Relaxed structures from a DFT study of the ligand transfer F* + TiCl4 → Cl* + TiFCl3, which hands Cl to a top Zn atom (originally bonded to 4 F and 1 O; already with 1 Cl in place of as many F) on fluorinated wurtzite ZnO(10-10), with 11.9 F per nm²

They can include metastable forms and reference structures, such as a clean host or a free molecule. Learned potentials proposed many of the starting structures, and made any amorphous part.

A slab (Cl5F31O48TiZn64), relaxed in r2SCAN+rVV10 with the first 72 atoms held:
149
Lattice="12.232 0 0 -5.4269 10.9622 0 0 0 32.5" pbc="T T F"
F 7.604 2.604 6
F 3.189 5.344 6
F -1.225 8.085 6
F 6.592 10.825 6
F 5.708 0.108 6.566
F 1.293 2.848 6.566
F 9.11 5.589 6.566
F 4.696 8.329 6.566
Zn 0.763 1.065 7.164
Zn 8.58 3.806 7.164
Zn 4.166 6.546 7.164
Zn -0.249 9.287 7.164
Zn 6.806 1.475 7.353
Zn 2.391 4.216 7.353
Zn -2.023 6.957 7.353
Zn 5.794 9.697 7.353
O 2.419 0.333 7.753
O 10.237 3.073 7.753
O 5.822 5.814 7.753
O 1.407 8.554 7.753
F 8.484 0.379 7.923
F 4.069 3.119 7.923
F -0.345 5.86 7.923
F 7.472 8.6 7.923
O 11.643 0.29 8.563
Zn 10.093 1.431 8.645
O 7.228 3.031 8.563
Zn 5.678 4.171 8.645
O 2.813 5.771 8.563
Zn 1.264 6.912 8.645
O -1.601 8.512 8.563
Zn -3.151 9.652 8.645
Zn 3.641 1.34 8.679
Zn -0.774 4.081 8.679
Zn 7.043 6.822 8.679
Zn 2.629 9.562 8.679
F 5.519 0.695 8.988
F 1.105 3.436 8.988
F 8.922 6.176 8.988
F 4.507 8.917 8.988
Zn 12.2 0.006 10.413
Zn 7.785 2.747 10.413
Zn 3.371 5.487 10.413
Zn -1.044 8.228 10.413
O 9.46 1.704 10.505
O 5.045 4.444 10.505
O 0.63 7.185 10.505
O -3.784 9.925 10.505
O 3.331 1.725 10.573
O -1.083 4.466 10.573
O 6.734 7.206 10.573
O 2.319 9.947 10.573
Zn 6.114 0.017 10.766
Zn 1.699 2.757 10.766
Zn -2.716 5.498 10.766
Zn 5.102 8.238 10.766
Zn 9.171 0.023 11.44
Zn 10.832 2.724 11.447
Zn 4.756 2.763 11.44
Zn 0.342 5.504 11.44
Zn 6.417 5.465 11.447
Zn -4.073 8.244 11.44
Zn 2.002 8.205 11.447
Zn -2.412 10.946 11.447
O 0.27 1.677 11.48
O 6.446 1.766 11.519
O 8.087 4.417 11.48
O 2.031 4.507 11.519
O -2.384 7.247 11.519
O 3.673 7.158 11.48
O -0.742 9.898 11.48
O 5.433 9.988 11.519
O 2.487 0.294 13.347
O 8.66 0.391 13.309
Zn 0.796 1.315 13.339
O 10.294 3.031 13.344
O 4.254 3.132 13.319
O 5.895 5.773 13.347
O -0.154 5.875 13.308
Zn 4.211 6.803 13.342
O 1.466 8.516 13.337
O 7.657 8.603 13.312
Zn -0.212 9.557 13.349
Zn 6.978 1.408 13.377
Zn 8.608 4.066 13.352
Zn 2.573 4.154 13.375
Zn -1.836 6.887 13.371
Zn 5.984 9.629 13.372
Zn -0.503 4.123 14.036
Zn 2.904 9.595 14.036
Zn 3.907 1.387 14.07
Zn 7.346 6.842 14.052
O 5.543 0.345 14.224
O 1.129 3.074 14.176
O 8.98 5.809 14.218
O 4.543 8.562 14.192
O 11.679 0.331 14.341
O 7.248 3.075 14.328
O 2.858 5.819 14.329
O -1.564 8.554 14.325
Zn 9.999 1.364 14.421
Zn 5.58 4.12 14.442
Zn 1.178 6.85 14.426
Zn -3.239 9.585 14.42
F -1.05 4.786 15.833
F 6.721 7.489 15.83
F 2.3 10.226 15.825
F 3.277 2.086 15.851
Zn 1.373 2.727 16.077
Zn 9.312 5.427 16.129
Zn 4.848 8.174 16.077
Zn 0.431 10.935 16.124
Zn 0.099 0.048 16.191
Zn 7.887 2.799 16.185
Zn 3.417 5.545 16.213
Zn -0.926 8.277 16.169
O 9.419 1.639 16.271
O 4.997 4.427 16.301
O 0.644 7.173 16.278
O -3.788 9.865 16.272
F 1.684 4.575 16.689
F 5.284 9.943 16.85
F 6.251 1.768 16.857
F -2.544 7.227 16.868
O 7.974 4.49 16.966
O 0.216 1.705 17.063
O 3.631 7.209 17.054
O -0.76 9.906 17.062
Zn 9.033 0.07 17.441
Zn 4.545 2.844 17.429
Zn 0.181 5.675 17.518
Zn 8.019 8.316 17.464
Zn 6.363 5.263 17.569
Zn 2.003 7.996 17.65
Zn 10.777 2.35 17.68
Zn -2.41 10.599 17.69
F 3.658 1.36 18.284
F 6.911 6.981 18.269
F 2.47 9.77 18.277
F 3.209 3.968 18.691
Cl -1.337 4.382 18.665
F 9.919 1.06 18.832
F -3.418 9.423 18.838
F 5.62 3.919 18.884
Cl 0.957 6.889 19.317
Ti 4.073 4.213 20.32
Cl 4.846 6.236 20.606
Cl 5.113 2.647 21.436
Cl 2.208 4.268 21.462

A slab (Cl5F31O48TiZn64), relaxed in r2SCAN+rVV10 with the first 72 atoms held:
149
Lattice="12.232 0 0 -5.4269 10.9622 0 0 0 32.5" pbc="T T F"
F 7.604 2.604 6
F 3.189 5.344 6
F -1.225 8.085 6
F 6.592 10.825 6
F 5.708 0.108 6.566
F 1.293 2.848 6.566
F 9.11 5.589 6.566
F 4.696 8.329 6.566
Zn 0.763 1.065 7.164
Zn 8.58 3.806 7.164
Zn 4.166 6.546 7.164
Zn -0.249 9.287 7.164
Zn 6.806 1.475 7.353
Zn 2.391 4.216 7.353
Zn -2.023 6.957 7.353
Zn 5.794 9.697 7.353
O 2.419 0.333 7.753
O 10.237 3.073 7.753
O 5.822 5.814 7.753
O 1.407 8.554 7.753
F 8.484 0.379 7.923
F 4.069 3.119 7.923
F -0.345 5.86 7.923
F 7.472 8.6 7.923
O 11.643 0.29 8.563
Zn 10.093 1.431 8.645
O 7.228 3.031 8.563
Zn 5.678 4.171 8.645
O 2.813 5.771 8.563
Zn 1.264 6.912 8.645
O -1.601 8.512 8.563
Zn -3.151 9.652 8.645
Zn 3.641 1.34 8.679
Zn -0.774 4.081 8.679
Zn 7.043 6.822 8.679
Zn 2.629 9.562 8.679
F 5.519 0.695 8.988
F 1.105 3.436 8.988
F 8.922 6.176 8.988
F 4.507 8.917 8.988
Zn 12.2 0.006 10.413
Zn 7.785 2.747 10.413
Zn 3.371 5.487 10.413
Zn -1.044 8.228 10.413
O 9.46 1.704 10.505
O 5.045 4.444 10.505
O 0.63 7.185 10.505
O -3.784 9.925 10.505
O 3.331 1.725 10.573
O -1.083 4.466 10.573
O 6.734 7.206 10.573
O 2.319 9.947 10.573
Zn 6.114 0.017 10.766
Zn 1.699 2.757 10.766
Zn -2.716 5.498 10.766
Zn 5.102 8.238 10.766
Zn 9.171 0.023 11.44
Zn 10.832 2.724 11.447
Zn 4.756 2.763 11.44
Zn 0.342 5.504 11.44
Zn 6.417 5.465 11.447
Zn -4.073 8.244 11.44
Zn 2.002 8.205 11.447
Zn -2.412 10.946 11.447
O 0.27 1.677 11.48
O 6.446 1.766 11.519
O 8.087 4.417 11.48
O 2.031 4.507 11.519
O -2.384 7.247 11.519
O 3.673 7.158 11.48
O -0.742 9.898 11.48
O 5.433 9.988 11.519
O 2.487 0.287 13.346
O 8.663 0.391 13.306
Zn 0.797 1.307 13.338
O 10.296 3.033 13.342
O 4.25 3.128 13.315
O -0.149 5.878 13.319
Zn 4.215 6.805 13.338
O 1.464 8.516 13.346
O 7.663 8.605 13.311
Zn -0.214 9.559 13.35
Zn 6.979 1.404 13.377
Zn 2.571 4.149 13.374
Zn 8.608 4.064 13.351
O 5.894 5.766 13.353
Zn -1.833 6.889 13.37
Zn 5.992 9.635 13.368
Zn -0.493 4.114 14.029
Zn 7.341 6.843 14.046
Zn 2.913 9.592 14.031
Zn 3.906 1.385 14.074
O 5.545 0.344 14.225
O 1.133 3.062 14.177
O 8.978 5.812 14.21
O 4.554 8.565 14.182
O 11.674 0.333 14.344
O 7.252 3.071 14.33
O 2.848 5.827 14.306
O -1.564 8.555 14.334
Zn 9.994 1.369 14.423
Zn 5.577 4.102 14.449
Zn 1.178 6.858 14.445
Zn -3.245 9.588 14.431
F -1.061 4.769 15.828
F 6.756 7.534 15.822
F 2.311 10.25 15.81
F 3.288 2.038 15.855
Zn 1.411 2.684 16.074
Zn 9.291 5.44 16.114
Zn 4.887 8.19 16.068
Zn 0.432 10.941 16.124
Zn 0.077 0.06 16.201
Zn 7.874 2.807 16.193
Zn 3.475 5.536 16.161
Zn -0.941 8.294 16.182
O 9.416 1.652 16.271
O 4.993 4.38 16.301
O 0.63 7.178 16.325
O -3.802 9.884 16.282
F 1.742 4.553 16.628
F 6.271 1.75 16.891
F -2.55 7.232 16.865
F 5.255 9.961 16.871
O 7.99 4.492 16.988
O 3.626 7.215 16.971
O 0.197 1.726 17.062
O -0.767 9.925 17.072
Zn 8.991 0.081 17.443
Zn 0.21 5.599 17.434
Zn 8.014 8.315 17.48
Zn 4.596 2.859 17.561
Zn 2.032 7.989 17.629
Zn 10.759 2.377 17.677
Zn 6.369 5.205 17.659
Zn -2.426 10.632 17.672
F 2.357 9.786 18.241
F 3.572 1.418 18.284
F 6.874 6.987 18.262
Cl -1.271 4.436 18.682
F 9.857 1.104 18.825
F -3.369 9.402 18.832
F 5.537 3.943 18.855
F 1.239 6.606 18.862
Cl 2.364 3.997 19.488
Cl 3.567 7.605 20.209
Ti 2.233 5.897 20.685
Cl 0.302 6.35 21.607
Cl 3.314 5.171 22.434

A slab (Cl5F31O48TiZn64), relaxed in r2SCAN+rVV10 with the first 72 atoms held:
149
Lattice="12.232 0 0 -5.4269 10.9622 0 0 0 32.5" pbc="T T F"
F 7.604 2.604 6
F 3.189 5.344 6
F -1.225 8.085 6
F 6.592 10.825 6
F 5.708 0.108 6.566
F 1.293 2.848 6.566
F 9.11 5.589 6.566
F 4.696 8.329 6.566
Zn 0.763 1.065 7.164
Zn 8.58 3.806 7.164
Zn 4.166 6.546 7.164
Zn -0.249 9.287 7.164
Zn 6.806 1.475 7.353
Zn 2.391 4.216 7.353
Zn -2.023 6.957 7.353
Zn 5.794 9.697 7.353
O 2.419 0.333 7.753
O 10.237 3.073 7.753
O 5.822 5.814 7.753
O 1.407 8.554 7.753
F 8.484 0.379 7.923
F 4.069 3.119 7.923
F -0.345 5.86 7.923
F 7.472 8.6 7.923
O 11.643 0.29 8.563
Zn 10.093 1.431 8.645
O 7.228 3.031 8.563
Zn 5.678 4.171 8.645
O 2.813 5.771 8.563
Zn 1.264 6.912 8.645
O -1.601 8.512 8.563
Zn -3.151 9.652 8.645
Zn 3.641 1.34 8.679
Zn -0.774 4.081 8.679
Zn 7.043 6.822 8.679
Zn 2.629 9.562 8.679
F 5.519 0.695 8.988
F 1.105 3.436 8.988
F 8.922 6.176 8.988
F 4.507 8.917 8.988
Zn 12.2 0.006 10.413
Zn 7.785 2.747 10.413
Zn 3.371 5.487 10.413
Zn -1.044 8.228 10.413
O 9.46 1.704 10.505
O 5.045 4.444 10.505
O 0.63 7.185 10.505
O -3.784 9.925 10.505
O 3.331 1.725 10.573
O -1.083 4.466 10.573
O 6.734 7.206 10.573
O 2.319 9.947 10.573
Zn 6.114 0.017 10.766
Zn 1.699 2.757 10.766
Zn -2.716 5.498 10.766
Zn 5.102 8.238 10.766
Zn 9.171 0.023 11.44
Zn 10.832 2.724 11.447
Zn 4.756 2.763 11.44
Zn 0.342 5.504 11.44
Zn 6.417 5.465 11.447
Zn -4.073 8.244 11.44
Zn 2.002 8.205 11.447
Zn -2.412 10.946 11.447
O 0.27 1.677 11.48
O 6.446 1.766 11.519
O 8.087 4.417 11.48
O 2.031 4.507 11.519
O -2.384 7.247 11.519
O 3.673 7.158 11.48
O -0.742 9.898 11.48
O 5.433 9.988 11.519
O 8.659 0.383 13.315
Zn 0.797 1.301 13.338
O 10.313 3.008 13.347
O 4.254 3.122 13.33
Zn 8.62 4.024 13.328
O 5.891 5.775 13.337
O -0.153 5.872 13.312
Zn 4.22 6.823 13.34
O 1.462 8.53 13.334
O 7.662 8.601 13.321
Zn -0.22 9.568 13.349
O 2.49 0.283 13.372
Zn 6.971 1.394 13.378
Zn 2.593 4.174 13.366
Zn -1.822 6.909 13.371
Zn 5.985 9.623 13.373
Zn -0.468 4.101 14.011
Zn 7.362 6.825 14.023
Zn 3.88 1.401 14.124
O 8.991 5.783 14.142
Zn 2.899 9.594 14.062
O 5.524 0.353 14.227
O 1.171 3.061 14.152
O 4.546 8.57 14.212
O 7.252 3.065 14.32
O 2.857 5.844 14.312
O -1.574 8.579 14.329
O 11.693 0.313 14.351
Zn 10.013 1.342 14.428
Zn 5.593 4.12 14.427
Zn 1.173 6.866 14.423
Zn -3.261 9.587 14.469
F -1.012 4.686 15.831
F 6.722 7.421 15.817
F 2.247 10.206 15.847
F 3.325 2.062 15.979
Zn 9.351 5.331 16.01
Zn 1.415 2.751 16.057
Zn 4.872 8.176 16.097
Zn 0.377 10.934 16.119
Zn 0.095 0.05 16.224
Zn 7.878 2.77 16.176
Zn 3.467 5.58 16.177
Zn -0.962 8.326 16.195
O 9.408 1.609 16.27
O 5.029 4.458 16.277
O 0.606 7.22 16.258
O -3.856 9.791 16.347
F 1.718 4.613 16.617
F -2.532 7.14 16.659
F 6.256 1.741 16.843
F 5.27 9.948 16.879
O 0.167 1.769 16.968
O 8.069 4.451 16.964
O 3.62 7.23 17.048
O -0.859 9.98 17.084
Zn 8.02 8.116 17.395
Zn 9.014 0.062 17.467
Zn 4.677 2.938 17.495
Zn 0.203 5.699 17.483
Zn 10.747 2.4 17.647
Zn 6.448 5.182 17.615
Zn 1.981 7.996 17.624
Zn -2.521 10.39 17.857
F 6.786 6.949 18.281
F 2.451 9.749 18.307
F 3.78 1.504 18.533
Cl -1.177 4.399 18.72
F -2.986 8.694 18.745
F 9.911 1.104 18.824
F 5.846 3.778 18.795
F 1.066 6.802 18.828
Cl 2.899 4.127 19.204
Cl 1.458 0.343 19.496
Ti 2.773 2.109 20.197
Cl 4.458 1.616 21.457
Cl 1.267 2.708 21.659

A slab (Cl2F30O48Zn64), relaxed in r2SCAN+rVV10 with the first 72 atoms held:
144
Lattice="12.232 0 0 -5.4269 10.9622 0 0 0 32.5" pbc="T T F"
F 7.604 2.604 6
F 3.189 5.344 6
F -1.225 8.085 6
F 6.592 10.825 6
F 5.708 0.108 6.566
F 1.293 2.848 6.566
F 9.11 5.589 6.566
F 4.696 8.329 6.566
Zn 0.763 1.065 7.164
Zn 8.58 3.806 7.164
Zn 4.166 6.546 7.164
Zn -0.249 9.287 7.164
Zn 6.806 1.475 7.353
Zn 2.391 4.216 7.353
Zn -2.023 6.957 7.353
Zn 5.794 9.697 7.353
O 2.419 0.333 7.753
O 10.237 3.073 7.753
O 5.822 5.814 7.753
O 1.407 8.554 7.753
F 8.484 0.379 7.923
F 4.069 3.119 7.923
F -0.345 5.86 7.923
F 7.472 8.6 7.923
O 11.643 0.29 8.563
Zn 10.093 1.431 8.645
O 7.228 3.031 8.563
Zn 5.678 4.171 8.645
O 2.813 5.771 8.563
Zn 1.264 6.912 8.645
O -1.601 8.512 8.563
Zn -3.151 9.652 8.645
Zn 3.641 1.34 8.679
Zn -0.774 4.081 8.679
Zn 7.043 6.822 8.679
Zn 2.629 9.562 8.679
F 5.519 0.695 8.988
F 1.105 3.436 8.988
F 8.922 6.176 8.988
F 4.507 8.917 8.988
Zn 12.2 0.006 10.413
Zn 7.785 2.747 10.413
Zn 3.371 5.487 10.413
Zn -1.044 8.228 10.413
O 9.46 1.704 10.505
O 5.045 4.444 10.505
O 0.63 7.185 10.505
O -3.784 9.925 10.505
O 3.331 1.725 10.573
O -1.083 4.466 10.573
O 6.734 7.206 10.573
O 2.319 9.947 10.573
Zn 6.114 0.017 10.766
Zn 1.699 2.757 10.766
Zn -2.716 5.498 10.766
Zn 5.102 8.238 10.766
Zn 9.171 0.023 11.44
Zn 10.832 2.724 11.447
Zn 4.756 2.763 11.44
Zn 0.342 5.504 11.44
Zn 6.417 5.465 11.447
Zn -4.073 8.244 11.44
Zn 2.002 8.205 11.447
Zn -2.412 10.946 11.447
O 0.27 1.677 11.48
O 6.446 1.766 11.519
O 8.087 4.417 11.48
O 2.031 4.507 11.519
O -2.384 7.247 11.519
O 3.673 7.158 11.48
O -0.742 9.898 11.48
O 5.433 9.988 11.519
O 2.482 0.294 13.344
O 8.661 0.388 13.307
Zn 0.8 1.328 13.347
O 10.297 3.034 13.344
O 4.249 3.131 13.309
O 5.893 5.776 13.346
O -0.162 5.875 13.308
Zn 4.205 6.8 13.344
O 1.464 8.516 13.337
O 7.661 8.599 13.312
Zn -0.217 9.552 13.348
Zn 6.982 1.407 13.374
Zn 8.61 4.071 13.353
Zn 2.574 4.153 13.374
Zn -1.842 6.892 13.376
Zn 5.988 9.627 13.371
Zn -0.504 4.123 14.043
Zn 2.907 9.591 14.032
Zn 3.91 1.384 14.061
Zn 7.342 6.84 14.062
O 5.546 0.342 14.214
O 1.134 3.086 14.205
O 8.98 5.809 14.229
O 4.545 8.559 14.191
O 11.678 0.333 14.332
O 7.25 3.074 14.322
O 2.84 5.821 14.332
O -1.562 8.555 14.341
Zn 9.999 1.363 14.415
Zn 5.579 4.113 14.433
Zn 1.163 6.856 14.426
Zn -3.241 9.587 14.425
F 3.295 2.058 15.835
F -1.034 4.789 15.848
F 6.731 7.532 15.827
F 2.295 10.214 15.82
Zn 1.418 2.733 16.101
Zn 9.31 5.432 16.142
Zn 4.857 8.184 16.081
Zn 0.429 10.926 16.106
Zn 0.091 0.058 16.185
Zn 7.886 2.808 16.18
Zn 3.447 5.56 16.194
Zn -0.931 8.288 16.197
O 9.412 1.639 16.261
O 4.979 4.403 16.268
O 0.633 7.158 16.287
O -3.798 9.875 16.274
F 6.272 1.743 16.868
F 1.812 4.512 16.908
F -2.548 7.232 16.88
F 5.271 9.959 16.853
O 0.209 1.722 17.047
O 7.968 4.493 16.972
O 3.62 7.225 17.042
O -0.783 9.939 17.066
Zn 9.01 0.075 17.436
Zn 4.604 2.835 17.47
Zn 0.198 5.658 17.525
Zn 8.01 8.317 17.475
Zn 6.345 5.202 17.64
Zn 10.766 2.35 17.664
Zn 1.997 7.995 17.657
Zn -2.435 10.648 17.675
F 3.516 1.47 18.268
F 6.885 6.973 18.261
F 2.435 9.783 18.273
Cl -1.334 4.376 18.669
F 9.884 1.081 18.825
F 5.44 3.949 18.812
F -3.404 9.434 18.829
Cl 0.941 6.896 19.328
